Relaxed point defects in Cu2HgSnTeSe3 (Cm)

Each is one defect in a periodic cell, named by the atoms that it adds and removes. Nearby atoms may have rearranged, and its site needn't be the most stable one. Unless it was free, the lattice is the bulk crystal's, which may come from another functional.

One Se vacancy (Cu12Hg6Se17Sn6Te6), relaxed in r2SCAN+rVV10:
47
Lattice="-4.1594 -8.3806 5.8129 -8.4329 4.1903 -5.8375 25.1845 -8.3806 0.0492" pbc="T T T"
Se 6.25 -2.16 -4.701
Se -6.309 2.086 -4.602
Sn 6.217 -4.209 -3.088
Sn -6.455 0.012 -3.083
Hg 10.652 -4.303 -3.013
Sn 14.747 -4.221 -2.965
Sn 1.978 0.021 -2.994
Hg -2.078 0.135 -3.043
Se 16.723 -8.398 -1.388
Se -4.202 -4.185 -1.367
Se 4.27 -4.177 -1.373
Te 12.218 -8.394 -1.331
Te 8.385 -4.175 -1.343
Se 12.723 -4.185 -1.322
Te -4.288 -0.008 -1.335
Se -0.008 -0.007 -1.339
Te -0.052 -4.179 -1.247
Cu 16.762 -6.382 -0.094
Cu 4.188 -6.208 -0.103
Cu 12.591 -6.216 -0.062
Cu 12.614 -10.559 -0.019
Cu 16.767 -10.342 0.027
Cu 0.018 -6.4 0.017
Cu -4.163 -6.169 -0.033
Cu -4.175 -2.209 -0.017
Cu 4.193 -2.21 0.008
Cu 0.03 -1.971 0.055
Cu 8.348 -5.94 0.443
Cu 8.341 -10.827 0.493
Se -6.288 -6.168 1.139
Se 18.878 -10.568 1.187
Se 14.676 -10.46 1.224
Se -2.094 -6.341 1.193
Se 2.136 -6.241 1.162
Se 10.527 -6.221 1.241
Se 10.528 -10.544 1.261
Se 6.195 -10.426 1.256
Se 23.087 -10.429 1.253
Se 6.217 -6.321 1.253
Sn 18.321 -12.56 2.824
Hg 2.135 -8.413 2.76
Sn 6.233 -8.372 2.85
Hg -2.262 -4.199 2.848
Hg 10.562 -8.376 2.876
Hg 15.482 -12.571 3.085
Te 12.89 -12.574 4.436
Te -0.015 -8.377 4.527
